Relaxed structures: amorphous SiO2/HfO2 with an oxide layer of 50% Ga and 50% La

Each slab has the added oxide between SiO2 below and HfO2 above. Learned potentials melted, quenched and relaxed it. DFT then relaxed only its middle, for up to 12 steps.

A slab (Ga4Hf24La4O108Si24), relaxed in r2SCAN:
164
Lattice="10.5 0 0 0 10.5 0 0 0 29" pbc="T T F"
O 5.545 3.432 5.337
O 0.218 3.483 5.332
O 7.656 1.917 5.406
O 2.867 2.865 5.37
O 0.972 0.906 5.469
O 0.403 8.743 5.526
O 8.999 10.304 5.525
O 10.279 6.094 5.643
O 8.203 4.44 5.742
Si 1.363 2.436 5.859
Si 7.058 3.302 5.954
Si 0.024 10.211 6.047
Si 9.795 4.607 6.093
O 2.228 7.192 6.055
Si 4.264 2.882 6.217
Si 7.805 0.562 6.271
Si 0.621 7.326 6.266
O 6.435 10.212 6.266
O 4.045 9.175 6.516
O 4.459 1.349 6.745
Si 5.028 10.358 7.049
Si 3.308 7.849 7.064
O 4.31 6.599 7.354
O 1.403 2.57 7.481
O 6.815 3.069 7.525
O 4.238 3.925 7.474
O 10.083 4.404 7.704
O 0.079 10.281 7.684
O 8.265 0.832 7.816
O 2.075 5.135 7.886
O 0.199 7.421 7.85
Si 3.682 5.298 8.108
Si 1.043 3.939 8.28
O 2.537 8.238 8.453
O 5.268 10.115 8.628
Si 9.358 0.05 8.737
Si 1.074 7.93 9.127
Si 7.069 2.817 9.175
O 8.166 9.656 9.436
Si 6.576 10.221 9.639
O 3.917 5.379 9.69
O 10.148 1.014 9.828
O 6.612 1.344 9.816
O 6.083 3.937 9.802
O 8.493 3.06 9.886
O 1.099 3.788 9.863
O 0.415 9.202 9.946
O 0.973 6.837 10.322
Si 5.286 5.119 10.501
O 6.147 6.49 10.529
O 6.174 9.221 10.823
Si 0.636 0.053 10.864
O 2.188 0.388 10.943
Ga 9.198 1.995 11.281
Si 1.258 3.875 11.46
Si 5.917 7.784 11.516
O 2.677 3.186 11.814
O 4.346 7.813 11.888
O 10.397 3.244 12.042
O 4.923 4.655 12.004
Si 0.954 6.811 11.954
O 10.217 0.375 12.154
O 1.456 5.297 12.241
Ga 3.091 0.845 12.46
O 4.665 2.01 12.595
O 7.961 2.188 12.624
O 1.878 7.979 12.562
Si 4.001 3.529 12.723
O 9.978 6.87 12.693
O 6.885 7.442 12.763
La 8.282 4.529 13.004
Si 3.404 8.263 13.13
O 6.591 10.268 13.358
O 3.585 9.846 13.487
O 1.999 1.428 13.773
Hf 6.404 1.586 13.872
Ga 7.251 8.745 13.988
O 3.683 4.051 14.222
O 6.521 3.757 14.251
Si 9.711 7.289 14.314
O 3.71 7.341 14.396
O 9.083 8.789 14.372
La 10.318 0.873 14.656
O 9.534 3.717 14.817
O 8.569 6.227 14.861
O 0.594 7.024 15.066
O 4.868 1.78 15.271
Hf 2.915 0.692 15.574
O 7.701 1.05 15.577
La 1.464 4.246 15.589
O 6.378 8.496 15.615
O 1.446 9.765 15.593
Hf 5.093 3.858 15.78
Ga 4.841 7.391 15.839
O 1.466 1.957 16.058
Hf 8.567 4.767 16.353
O 5.356 5.77 16.517
Hf 1.665 7.934 16.584
O 6.97 3.407 16.795
O 2.531 6.082 16.769
O 3.708 8.497 16.806
Si 7.649 1.932 16.998
O 3.64 3.597 17.2
O 10.322 4.737 17.178
Hf 7.108 9.686 17.167
O 3.702 0.573 17.42
O 9.173 2.192 17.448
O 8.922 9.347 17.629
O 6.761 0.995 17.948
O 0.245 7.364 17.876
O 8.114 5.777 18.048
O 5.963 8.752 18.43
O 1.782 9.164 18.53
Hf 3.287 5.417 18.555
Hf 3.829 9.245 18.717
Hf 3.516 2.105 18.826
O 1.613 2.145 18.87
Hf 10.143 5.71 19.019
Hf 10.295 9.023 19.111
Hf 10.232 2.189 19.228
O 1.542 5.169 19.166
La 6.633 6.735 19.45
O 4.004 7.192 19.451
O 9.613 0.375 19.718
O 4.064 3.903 19.686
O 3.963 0.407 19.817
O 9.394 3.919 19.757
O 9.176 7.439 19.815
O 0.128 2.156 21.392
O 5.377 2.155 21.39
O 0.13 5.657 21.393
O 5.38 5.657 21.392
O 0.129 9.156 21.392
O 5.379 9.155 21.393
O 2.85 2.154 21.587
O 8.101 2.154 21.586
O 2.85 5.652 21.587
O 8.101 5.653 21.588
O 2.851 9.151 21.588
O 8.1 9.153 21.588
Hf 3.964 0.403 21.875
Hf 9.214 0.403 21.875
Hf 3.964 3.902 21.875
Hf 9.216 3.902 21.876
Hf 3.965 7.403 21.877
Hf 9.215 7.404 21.876
Hf 1.379 2.152 22.976
Hf 6.628 2.151 22.976
Hf 1.379 5.651 22.978
Hf 6.629 5.651 22.977
Hf 1.379 9.15 22.977
Hf 6.629 9.151 22.976
O 0.083 0.405 23.349
O 5.332 0.407 23.348
O 0.082 3.905 23.35
O 5.333 3.905 23.348
O 2.524 0.401 23.398
O 7.774 0.401 23.398
O 2.525 3.901 23.401
O 7.775 3.901 23.4
O 0.082 7.407 23.352
O 2.523 7.399 23.4
O 5.332 7.406 23.351
O 7.773 7.401 23.399

A slab (Ga4Hf24La4O108Si24), relaxed in r2SCAN:
164
Lattice="10.5 0 0 0 10.5 0 0 0 29" pbc="T T F"
O 1.528 5.65 5.256
O 10.086 7.745 5.356
O 7.409 8.107 5.444
O 4.692 8.739 5.397
O 2.846 0.21 5.505
O 0.362 1.265 5.531
O 2.357 2.89 5.458
O 3.949 4.829 5.881
Si 0.961 7.053 5.938
O 2.122 8.178 5.876
O 8.904 10.155 5.925
Si 1.901 1.433 6.019
Si 2.369 4.428 6.011
Si 8.849 8.543 6.077
Si 3.306 9.261 6.104
O 8.444 2.309 6.157
O 6.804 4.389 6.17
Si 5.981 8.136 6.207
Si 9.491 1.085 6.377
Si 5.364 5.053 6.651
O 5.612 6.641 6.691
Si 8.04 3.655 6.98
O 9.398 4.539 7.232
O 1.598 4.3 7.467
O 0.579 6.617 7.455
O 6.166 9.104 7.515
O 1.927 1.31 7.652
O 8.875 8.168 7.651
O 3.611 9.394 7.703
O 9.86 1.13 7.964
Si 0.256 5.11 7.97
O 5.057 4.369 8.082
O 7.438 3.297 8.457
Si 4.966 9.235 8.594
Si 0.757 1.27 8.769
Si 6.077 3.818 9.184
Si 8.686 7.994 9.225
O 8.016 6.518 9.335
O 5.086 0.063 9.488
O 0.113 4.976 9.579
O 4.69 8.001 9.616
O 1.121 10.424 9.684
O 0.877 2.454 9.829
O 5.346 2.571 9.817
O 10.165 7.848 9.846
O 7.801 9.107 9.983
O 6.265 4.956 10.306
O 2.215 7.256 10.398
Si 5.598 1.171 10.53
Si 7.509 5.878 10.727
O 7.13 0.898 10.934
Si 3.659 7.868 10.857
Si 0.717 7.516 10.993
Si 10.193 4.86 11.146
Si 1.612 10.075 11.195
O 8.592 4.78 11.323
Si 1.313 2.509 11.386
O 3.161 9.424 11.362
Si 7.348 9.808 11.418
O 2.726 3.205 11.634
O 0.282 6.205 11.848
O 7.348 7.059 11.77
O 4.683 1.444 11.878
O 4.335 6.862 11.932
O 0.778 8.874 11.892
O 1.444 0.992 12.003
O 0.197 3.538 11.979
O 5.949 9.466 12.149
O 4.952 4.12 12.43
Si 4.016 2.812 12.542
O 8.568 9.717 12.46
Si 4.675 5.646 12.996
Ga 7.364 7.133 13.583
O 6.049 5.856 13.827
La 4.299 10.259 13.76
O 3.75 2.293 14.028
O 3.422 5.581 13.98
O 8.708 5.999 14.148
Ga 8.282 10.077 14.206
La 7.857 3.868 14.354
O 7.736 1.32 14.558
O 7.226 8.523 14.808
O 2.305 0.205 15.101
O 4.285 8.331 15.081
O 9.803 9.656 15.06
O 1.603 7.83 15.456
Hf 3.256 6.677 15.634
La 10.257 6.425 15.731
O 5.612 10.488 15.824
O 1.804 5.046 16.03
Ga 6.74 1.399 16.136
La 2.528 2.279 16.109
O 6.292 3.264 16.057
Hf 0.902 9.679 16.051
O 9.253 4.118 16.198
Hf 5.815 8.55 16.423
O 5.271 6.484 16.554
O 0.73 0.736 17.368
Hf 5.788 4.697 17.463
O 7.76 0.802 17.584
O 3.924 1.319 17.575
O 10.374 8.617 17.636
O 3.924 4.138 17.688
O 7.654 5.809 17.665
O 2.908 6.786 17.656
O 7.308 8.52 17.906
Hf 2.089 4.897 18.035
O 0.156 5.85 18.04
Hf 9.078 4.407 18.191
O 1.191 3.17 18.309
O 4.573 8.919 18.294
Ga 8.835 9.537 18.341
O 6.974 3.52 18.666
Hf 3.968 0.224 19.07
Hf 0.469 1.538 19.179
O 9.302 2.796 19.333
Hf 7.511 6.983 19.328
Hf 7.495 1.747 19.354
Hf 0.432 7.439 19.392
Hf 3.713 7.362 19.359
O 5.581 6.183 19.547
O 2.107 8.498 19.634
O 9.182 0.359 19.687
O 5.777 0.624 19.821
O 9.101 8.235 19.761
O 2.15 0.653 19.857
O 8.989 5.663 19.872
O 2.165 5.853 19.856
O 0.398 1.735 21.471
O 3.899 1.734 21.473
O 7.401 1.737 21.472
O 0.401 6.984 21.471
O 3.9 6.984 21.468
O 7.399 6.986 21.47
O 0.404 4.458 21.667
O 3.902 4.457 21.668
O 7.402 4.459 21.666
O 0.406 9.709 21.669
O 3.902 9.707 21.668
O 7.402 9.71 21.667
Hf 2.154 0.323 21.958
Hf 5.652 0.323 21.957
Hf 9.154 0.323 21.955
Hf 2.152 5.572 21.955
Hf 5.652 5.573 21.954
Hf 9.153 5.573 21.953
Hf 0.402 2.986 23.056
Hf 3.902 2.987 23.057
Hf 7.402 2.987 23.056
Hf 0.403 8.236 23.055
Hf 3.902 8.235 23.055
Hf 7.401 8.237 23.055
O 2.15 1.695 23.427
O 5.652 1.694 23.427
O 9.152 1.69 23.428
O 2.154 6.944 23.425
O 5.65 6.943 23.425
O 9.151 6.941 23.425
O 2.152 4.135 23.485
O 5.653 4.135 23.482
O 9.152 4.132 23.478
O 2.153 9.384 23.487
O 5.652 9.384 23.483
O 9.153 9.381 23.478

A slab (Ga4Hf24La4O108Si24), relaxed in r2SCAN:
164
Lattice="10.5 0 0 0 10.5 0 0 0 29" pbc="T T F"
O 2.196 9.582 5.12
O 3.457 1.497 5.259
O 4.907 9.695 5.279
O 2.229 6.995 5.405
O 3.56 4.339 5.502
O 10.252 8.343 5.636
Si 3.481 10.419 5.69
Si 1.383 8.343 5.839
O 7.583 8.795 5.89
Si 3.714 2.834 6.189
Si 2.72 5.62 6.169
O 10.402 2.577 6.4
Si 6.082 9.27 6.355
O 9.355 0.16 6.475
O 1.267 4.969 6.49
Si 9.071 9.065 6.546
O 5.261 2.635 6.71
O 6.335 0.138 7.17
Si 0.986 3.529 7.164
O 5.471 8.047 7.219
Si 9.438 1.567 7.256
O 2.467 2.821 7.286
O 3.37 10.364 7.331
O 7.912 2.169 7.409
O 3.667 6.087 7.415
O 1.453 8.596 7.445
Si 6.341 1.71 7.526
O 9.073 8.654 8.135
Si 4.519 7.212 8.228
Si 2.511 9.425 8.349
O 0.241 3.894 8.537
O 10.253 1.353 8.65
O 9.43 6.233 8.875
O 3.45 8.221 8.939
O 5.867 2.044 9.046
O 5.411 6.396 9.3
Si 9.077 7.716 9.415
O 1.569 10.134 9.436
Si 10.319 5.033 9.59
Si 0.429 0.693 9.952
O 7.55 7.738 9.977
O 1.048 5.667 10.442
Si 6.416 6.744 10.516
O 10.148 8.201 10.503
Si 5.655 1.597 10.57
O 4.133 1.019 10.683
O 9.359 4.255 10.678
O 6.89 0.56 10.811
O 9.651 0.368 10.912
O 1.429 1.564 10.922
O 7.127 5.478 11.245
Ga 0.502 6.996 11.55
Si 2.808 0.995 11.625
Si 8.215 0.206 11.667
O 5.473 7.405 11.663
O 5.755 2.711 11.759
Si 8.555 4.993 11.876
O 2.65 9.919 12.029
O 8.035 9.252 12.247
O 9.442 6.249 12.444
O 8.258 1.288 12.943
O 1.384 7.786 12.95
O 2.929 1.899 12.956
Ga 7.007 2.675 13.048
O 8.278 3.978 13.106
Si 4.945 6.883 13.084
O 4.144 5.513 13.19
Si 2.527 8.884 13.251
O 3.986 8.128 13.625
La 8.68 8.11 13.894
O 6.311 6.737 14.034
La 3.638 3.572 14.131
La 10.134 1.748 14.428
O 2.381 9.782 14.614
O 10.141 9.879 14.563
O 6.003 2.711 14.668
O 6.714 9.045 15.1
O 1.416 3.395 15.198
Si 6.649 6.42 15.602
O 6.85 4.835 15.719
O 8.34 2.514 15.881
Si 6.881 3.254 15.958
O 10.127 5.149 16.042
La 4.353 9.117 15.967
O 8.094 6.953 16.145
Hf 0.856 9.539 16.076
Si 0.964 4.357 16.432
O 2.145 7.989 16.36
O 5.401 6.871 16.53
Ga 7.301 9.979 16.495
O 1.138 0.913 16.587
O 5.783 0.563 16.689
O 8.931 0.171 16.846
O 2.135 5.333 16.963
Ga 8.941 5.741 17.357
O 6.223 3.144 17.476
O 0.596 3.315 17.793
O 3.491 0.183 17.933
Hf 8.958 1.89 17.918
O 0.37 8.691 17.934
O 8.541 3.968 17.999
O 6.761 8.885 18.03
Hf 1.759 7.027 18.109
O 3.519 2.786 18.197
Hf 5.185 1.526 18.313
Hf 1.858 1.548 18.391
O 3.752 7.874 18.377
Hf 5.742 7.095 18.544
O 10.343 6.046 18.633
O 7.484 6.053 18.781
O 7.406 1.167 18.95
O 10.348 0.985 19.025
O 5.137 5.355 19.34
Hf 7.078 4.165 19.454
O 2.083 5.464 19.629
Hf 3.586 4.165 19.715
Hf 0.24 4.353 19.659
Hf 3.586 9.469 19.672
Hf 0.205 9.587 19.715
Hf 7.067 9.813 19.777
O 1.992 0.222 19.923
O 5.202 0.237 19.879
O 5.422 2.961 20.11
O 1.8 8.218 20.11
O 8.852 8.849 20.137
O 1.79 2.97 20.154
O 8.926 3.303 20.223
O 5.524 8.267 20.214
O 0.134 4.244 21.83
O 3.633 4.243 21.831
O 7.135 4.245 21.831
O 0.134 9.493 21.812
O 3.63 9.492 21.812
O 7.133 9.492 21.814
O 0.135 1.721 22.021
O 3.638 1.719 22.02
O 7.137 1.721 22.022
O 0.134 6.966 22.013
O 3.635 6.967 22.015
O 7.135 6.966 22.014
Hf 1.887 2.835 22.317
Hf 5.386 2.835 22.317
Hf 8.886 2.837 22.317
Hf 1.885 8.084 22.297
Hf 5.385 8.083 22.297
Hf 8.885 8.082 22.297
Hf 0.136 0.246 23.4
Hf 3.636 0.245 23.4
Hf 7.137 0.246 23.401
Hf 0.134 5.503 23.41
Hf 3.634 5.504 23.411
Hf 7.134 5.503 23.411
O 1.886 1.397 23.836
O 5.388 1.396 23.839
O 8.886 1.395 23.838
O 1.883 4.211 23.785
O 5.385 4.211 23.785
O 8.883 4.211 23.786
O 1.884 6.652 23.83
O 5.385 6.653 23.832
O 8.884 6.652 23.832
O 1.886 9.458 23.765
O 5.383 9.458 23.764
O 8.888 9.456 23.765

A slab (Ga4Hf24La4O108Si24), relaxed in r2SCAN:
164
Lattice="10.5 0 0 0 10.5 0 0 0 29" pbc="T T F"
O 2.8 1.732 5.11
O 3.78 4.45 5.204
O 2.109 9.531 5.343
O 5.702 6.305 5.459
O 2.849 6.98 5.535
Si 3.501 2.99 5.893
Si 4.111 5.93 5.854
O 8.087 7.658 5.929
Si 2.239 0.499 6.041
O 0.204 7.961 6.241
Si 1.842 8.138 6.184
O 8.111 5.045 6.331
Si 7.133 6.383 6.331
O 4.866 2.257 6.383
O 9.102 10.183 6.446
O 0.777 1.049 6.468
Si 9.228 8.556 6.698
O 8.94 2.442 6.756
Si 9.775 1.052 7.055
O 2.535 3.349 7.157
O 3.264 0.193 7.322
Si 8.142 3.76 7.357
O 4.159 5.885 7.478
O 6.579 3.515 7.634
O 2.259 8.384 7.753
Si 5.511 2.351 7.857
O 6.653 6.576 7.873
O 4.837 8.443 7.887
Si 3.508 9.333 8.216
Si 5.133 6.892 8.322
O 8.918 8.432 8.289
O 6.283 1.079 8.503
O 9.939 0.973 8.675
Si 2.794 3.078 8.726
O 4.367 2.756 8.926
O 8.663 4.085 8.867
O 1.9 1.752 9.229
Si 9.954 8.521 9.61
O 2.396 4.282 9.701
Si 0.617 0.867 9.76
O 3.615 9.646 9.79
O 0.596 9.697 9.757
O 4.708 6.766 9.873
O 0.311 7.168 9.979
Si 6.597 1.243 10.127
Si 7.757 4.127 10.224
O 6.643 5.253 10.159
O 6.966 2.749 10.451
O 6.208 8.91 10.546
O 7.853 0.357 10.628
O 8.9 8.52 10.855
Si 4.807 9.697 10.892
O 5.289 0.763 10.979
Si 5.448 5.881 11.037
O 0.211 1.373 11.229
Si 7.606 9.377 11.224
Si 2.803 4.513 11.261
O 8.624 4.4 11.54
O 4.378 4.729 11.477
Si 0.787 6.896 11.507
O 1.993 5.864 11.628
O 2.392 3.264 12.204
O 5.981 6.634 12.313
O 4.304 9.145 12.288
O 10.047 6.335 12.429
O 1.15 8.25 12.35
Ga 0.743 2.482 12.511
Si 9.18 5.017 12.915
O 7.537 9.325 12.861
Ga 2.784 8.632 13.109
O 10.192 3.81 13.363
O 7.319 1.286 13.9
O 8.27 5.564 14.136
O 3.269 7.195 14.095
O 1.08 1.921 14.226
O 2.681 10.116 14.218
Si 7.518 10.237 14.235
La 5.564 7.345 14.384
La 9.97 7.947 14.375
La 3.45 2.048 14.615
O 5.694 3.338 15.12
O 8.86 9.897 15.077
Ga 7.298 2.516 15.226
O 6.435 9.544 15.245
O 0.138 5.603 15.347
Hf 0.471 3.446 15.386
O 2.385 3.888 15.522
O 1.223 8.511 15.759
Si 2.404 9.637 15.764
O 8.833 3.391 15.874
O 4.789 5.823 15.901
La 2.479 6.334 16.143
O 8.44 7.448 16.19
Hf 8.782 5.47 16.364
O 3.756 8.962 16.362
O 2.1 0.524 16.517
O 7.271 1.651 16.899
O 4.138 2.259 16.938
Hf 5.155 4.19 16.893
Hf 7.723 9.223 16.979
O 0.334 2.365 17.187
O 7.041 4.903 17.544
O 9.43 10.352 17.581
O 6.201 7.817 17.697
O 10.118 5.241 17.803
Hf 9.027 1.809 17.856
Ga 5.448 1.362 17.979
O 3.483 4.76 17.951
O 6.235 10.216 18.052
Hf 2.226 1.537 18.262
Hf 4.498 9.02 18.32
O 3.102 7.462 18.405
O 3.917 0.464 18.834
O 5.766 2.936 18.9
O 8.467 8.491 19.003
O 8.827 3.277 19.288
O 1.225 0.267 19.441
O 1.564 3.085 19.38
Hf 7.078 4.254 19.539
Hf 0.137 4.38 19.49
Hf 3.405 5.895 19.472
Hf 9.956 9.787 19.486
Hf 6.833 7.463 19.567
O 8.814 0.768 19.885
O 5.446 5.727 19.91
O 1.468 5.841 20.028
O 8.289 5.904 20.006
O 5.165 8.35 20.063
O 3.343 4.538 21.619
O 6.842 4.537 21.621
O 10.342 4.539 21.623
O 3.343 9.786 21.62
O 6.842 9.787 21.621
O 10.341 9.788 21.619
O 3.343 1.814 21.816
O 6.843 1.815 21.817
O 10.342 1.815 21.817
O 3.343 7.065 21.817
O 6.844 7.064 21.817
O 10.344 7.066 21.813
Hf 1.592 0.702 22.102
Hf 5.093 0.701 22.104
Hf 8.591 0.703 22.104
Hf 1.592 5.952 22.105
Hf 5.093 5.952 22.105
Hf 8.593 5.951 22.104
Hf 3.343 3.288 23.203
Hf 6.843 3.289 23.205
Hf 10.343 3.288 23.205
Hf 3.343 8.538 23.204
Hf 6.844 8.537 23.204
Hf 10.343 8.537 23.203
O 1.592 2.141 23.627
O 5.093 2.142 23.629
O 8.593 2.143 23.629
O 1.596 4.582 23.577
O 5.089 4.582 23.578
O 8.589 4.584 23.579
O 1.592 7.391 23.629
O 5.093 7.392 23.629
O 8.595 7.391 23.629
O 1.591 9.832 23.575
O 5.092 9.832 23.577
O 8.591 9.832 23.577

A slab (Ga4Hf24La4O108Si24), relaxed in r2SCAN:
164
Lattice="10.5 0 0 0 10.5 0 0 0 30" pbc="T T F"
O 2.996 5.014 5.426
O 5.366 3.873 5.827
O 5.246 6.572 5.767
Si 4.455 5.193 6.129
O 0.257 4.085 6.391
O 7.318 8.254 6.362
Si 1.819 4.564 6.494
O 7.016 1.911 6.566
O 10.146 8.079 6.716
O 3.101 0.407 6.948
Si 5.887 7.631 6.852
O 2.465 3.141 7.015
Si 5.922 2.995 7.087
O 4.772 8.794 7.105
O 1.563 6.036 7.157
Si 8.675 8.676 7.2
O 8.685 10.321 7.248
O 2.119 8.527 7.534
Si 8.118 1.306 7.6
Si 0.922 7.451 7.596
Si 3.167 1.871 7.696
O 9.255 2.443 7.711
Si 3.418 9.474 7.681
O 4.739 2.2 7.844
Si 10.026 3.853 7.844
O 4.248 5.209 7.787
O 6.521 4.073 8.178
O 9.201 5.213 8.245
O 6.17 6.789 8.225
O 8.483 7.932 8.625
Si 5.619 5.339 8.698
O 7.323 1.287 9.015
O 0.644 3.569 8.998
Si 9.276 6.598 9.144
O 0.328 7.123 9.09
O 2.486 1.594 9.151
O 3.622 9.763 9.283
Si 2.708 0.31 10.128
O 5.539 5.494 10.302
O 9.488 1.031 10.424
Si 7.875 1.097 10.502
Si 0.851 4.008 10.525
O 1.244 10.198 10.505
O 8.785 6.109 10.61
O 1.204 5.54 11.118
O 2.257 3.447 11.194
O 7.287 2.381 11.253
O 9.938 3.813 11.319
O 7.421 10.274 11.323
Si 0.1 0.386 11.422
O 3.479 0.703 11.484
Si 9.153 5.128 11.865
Si 5.203 5.477 11.912
O 3.634 5.854 12.041
Si 2.384 4.879 12.072
O 5.299 3.876 12.248
O 0.685 1.533 12.328
O 9.816 9.808 12.392
Si 6.747 3.227 12.481
O 7.819 4.462 12.629
Si 8.196 9.617 12.596
O 7.872 8.104 12.8
Si 3.513 0.097 12.992
O 6.019 6.277 13.034
O 9.584 6.026 13.128
O 2.695 9.254 13.187
O 5.112 0.062 13.355
Ga 1.665 2.445 13.492
O 2.075 4.296 13.559
O 6.62 2.325 13.804
O 7.682 10.438 13.944
Hf 7.819 6.535 13.973
O 2.912 1.212 14.074
Si 6.294 0.784 14.168
La 1.127 8.784 14.791
O 0.444 2.746 14.869
O 10.303 0.144 15.479
O 8.374 7.892 15.511
O 5.972 0.68 15.744
O 8.305 5.377 15.713
O 0.679 6.599 15.698
Si 10.24 1.68 15.873
O 8.653 2.074 16.115
O 3.482 3.029 16.101
La 1.667 4.535 16.074
O 3.007 8.931 16.132
O 3.809 5.793 16.376
La 3.758 0.797 16.524
La 7.813 9.936 16.641
Hf 9.561 6.842 16.799
Ga 4.024 7.555 16.817
Hf 8.135 3.817 16.941
Ga 4.513 4.214 17.114
O 6.267 3.882 17.203
O 5.679 8.422 17.162
O 0.472 2.05 17.297
O 10.439 8.617 17.326
O 9.998 4.954 17.684
O 3.608 3.766 18.639
O 3.859 7.404 18.721
O 6.518 10.493 18.67
O 9.02 0.082 18.83
O 8.967 7.239 18.848
O 3.721 10.409 18.761
O 8.557 3.187 18.858
Hf 5.197 9.024 19.031
Hf 10.185 1.826 19.167
Hf 10.336 8.994 19.28
Ga 10.436 4.941 19.512
O 0.934 0.351 19.633
O 1.561 5.711 19.74
O 0.821 3.29 19.913
O 6.734 5.316 20.227
O 1.511 8.533 20.263
Hf 7.605 0.142 20.406
Hf 2.808 3.691 20.357
Hf 2.874 7.024 20.404
O 6.647 8.597 20.401
Hf 7.821 6.941 20.489
Hf 2.698 10.459 20.465
O 6.509 1.823 20.649
Hf 7.504 3.483 20.569
O 3.436 1.813 20.901
O 9.08 1.751 20.942
O 9.243 5.251 20.889
O 9.147 8.848 20.947
O 3.994 8.864 20.936
O 3.85 5.305 21.019
O 2.689 0.058 22.603
O 7.94 0.058 22.592
O 2.69 3.536 22.601
O 7.941 3.535 22.593
O 2.703 7.046 22.598
O 7.954 7.046 22.588
O 5.218 0.048 22.797
O 10.47 0.048 22.798
O 5.219 3.542 22.797
O 10.471 3.541 22.799
O 5.229 7.046 22.786
O 10.481 7.045 22.789
Hf 4.102 1.795 23.089
Hf 9.354 1.794 23.082
Hf 4.114 5.294 23.08
Hf 9.367 5.293 23.075
Hf 4.114 8.796 23.081
Hf 9.366 8.795 23.073
Hf 1.444 0.046 24.189
Hf 6.697 0.047 24.181
Hf 1.446 3.541 24.188
Hf 6.697 3.541 24.181
Hf 1.452 7.043 24.182
Hf 6.704 7.044 24.173
O 7.999 5.293 24.544
O 7.999 8.798 24.543
O 0.296 1.794 24.612
O 2.74 1.797 24.57
O 5.549 1.796 24.61
O 7.991 1.796 24.561
O 0.307 5.297 24.606
O 2.748 5.294 24.552
O 5.559 5.299 24.602
O 0.306 8.791 24.605
O 2.748 8.797 24.554
O 5.56 8.793 24.604

A slab (Ga4Hf24La4O108Si24), relaxed in r2SCAN:
164
Lattice="10.5 0 0 0 10.5 0 0 0 29" pbc="T T F"
O 10.183 8.895 5.125
O 0.717 1.18 5.348
O 9.416 6.224 5.396
O 10.373 3.712 5.474
O 7.665 4.291 5.746
O 4.187 0.811 5.843
Si 0.645 10.102 5.82
O 5.076 3.48 5.888
Si 9.2 7.764 5.891
O 7.568 8.087 5.945
O 2.51 2.918 6.025
Si 9.216 4.729 6.05
O 2.205 9.547 5.976
Si 0.905 2.618 6.151
O 4.89 8.663 6.298
Si 3.995 2.358 6.417
Si 6.223 4.49 6.494
O 5.842 6.102 6.455
Si 3.746 9.859 6.516
Si 6.169 7.696 6.754
O 10.27 10.38 7.154
O 9.73 7.758 7.426
O 9.373 4.705 7.68
O 0.59 2.769 7.771
O 4.166 2.169 8.037
O 6.368 3.982 8.021
O 3.679 10.112 8.137
Si 9.988 9.17 8.167
O 6.127 0.39 8.319
O 8.062 1.833 8.34
O 6.428 7.874 8.377
Si 10.389 3.931 8.693
Si 4.596 0.791 8.8
O 0.977 9.071 8.787
O 8.571 9.499 8.844
Si 7.628 0.39 8.998
Si 7.622 3.279 8.974
O 1.104 4.753 9.297
O 9.142 3.588 9.693
Si 6.851 7.368 9.84
O 8.425 6.957 9.999
O 2.032 7.093 10.175
O 6.751 3.437 10.348
Si 1.439 8.605 10.26
O 4.253 0.834 10.436
O 5.998 6.042 10.366
O 7.587 0.646 10.572
Si 1.46 5.629 10.605
O 6.47 8.541 10.866
O 2.675 9.422 10.892
Si 6.619 4.786 11.207
O 0.178 8.742 11.203
O 0.033 5.846 11.359
Si 9.051 6.446 11.424
O 2.614 5.028 11.503
Si 3.61 10.439 11.703
O 8.032 5.221 11.851
Si 7.55 0.976 12.146
O 6.18 1.807 12.384
Si 6.243 8.904 12.438
O 4.778 9.606 12.44
O 5.673 4.485 12.495
O 8.91 1.684 12.603
O 8.867 7.483 12.635
La 3.728 6.464 12.752
O 7.365 10.009 12.887
O 1.146 3.043 13.018
O 2.686 0.359 13.061
O 3.868 2.851 13.087
Si 5.458 2.985 13.2
Ga 9.882 3.009 13.37
O 6.098 7.587 13.357
La 0.142 8.915 13.423
O 2.105 7.647 13.802
Si 2.493 3.327 13.867
O 9.379 4.674 14.067
O 2.696 4.863 14.37
O 6.215 2.96 14.6
La 7.991 6.604 14.567
Si 2.516 0.585 14.729
O 2.51 2.176 15.071
O 0.982 0.045 15.185
O 9.658 2.391 15.203
O 10.032 7.43 15.157
O 3.607 10.266 15.613
La 1.563 6.562 15.743
Ga 9.507 4.096 15.811
Ga 9.927 0.818 16.002
O 8.426 10.321 16.044
Ga 6.347 3.515 16.26
O 7.88 4.803 16.414
O 4.897 4.544 16.592
O 0.507 4.575 16.688
O 6.066 8.714 17.044
Hf 4.281 9.706 17.437
O 2.279 8.383 17.648
O 7.102 2.758 17.742
Hf 7.513 9.845 17.706
O 10.291 1.076 17.827
O 5.78 0.492 18.049
O 2.712 0.418 18.206
O 2.539 5.7 18.25
O 6.12 6.218 18.222
O 9.584 9.035 18.153
O 9.511 6.199 18.285
Hf 4.478 4.839 18.45
Hf 0.941 9.815 18.386
Hf 7.696 4.876 18.536
Hf 0.579 4.803 18.677
O 4.039 2.936 18.806
O 9.291 3.761 19.136
O 4.306 8.549 19.264
Hf 6.035 2.011 19.484
O 1.173 3.1 19.503
O 7.587 8.692 19.523
Hf 9.786 1.915 19.62
O 6.141 4.043 19.583
Hf 2.59 7.335 19.571
Hf 2.72 1.762 19.677
Hf 6.002 7.494 19.72
Hf 9.448 7.618 19.664
O 7.915 1.104 19.933
O 0.918 8.53 19.895
O 0.862 0.64 20.145
O 0.866 6.089 20.196
O 4.298 6.146 20.177
O 7.846 6.19 20.207
O 4.452 0.898 20.282
O 6.124 2.05 21.819
O 2.625 2.052 21.819
O 9.631 2.054 21.82
O 2.623 7.302 21.817
O 6.128 7.299 21.815
O 9.635 7.304 21.818
O 2.622 4.774 22.015
O 6.124 4.772 22.012
O 9.625 4.775 22.012
O 2.626 10.025 22.018
O 6.125 10.022 22.012
O 9.627 10.025 22.017
Hf 0.876 0.64 22.305
Hf 4.374 0.638 22.304
Hf 7.874 0.637 22.304
Hf 0.874 5.892 22.301
Hf 4.372 5.887 22.297
Hf 7.873 5.887 22.299
Hf 2.621 3.302 23.404
Hf 6.122 3.301 23.404
Hf 9.624 3.304 23.404
Hf 6.125 8.548 23.402
Hf 2.625 8.551 23.404
Hf 9.628 8.553 23.406
O 0.875 2.01 23.777
O 4.373 2.005 23.777
O 7.87 2.006 23.775
O 4.373 4.447 23.825
O 7.873 4.448 23.826
O 0.871 4.452 23.831
O 0.875 7.258 23.778
O 4.376 7.253 23.771
O 7.876 7.255 23.771
O 0.877 9.7 23.834
O 4.377 9.695 23.829
O 7.873 9.697 23.83
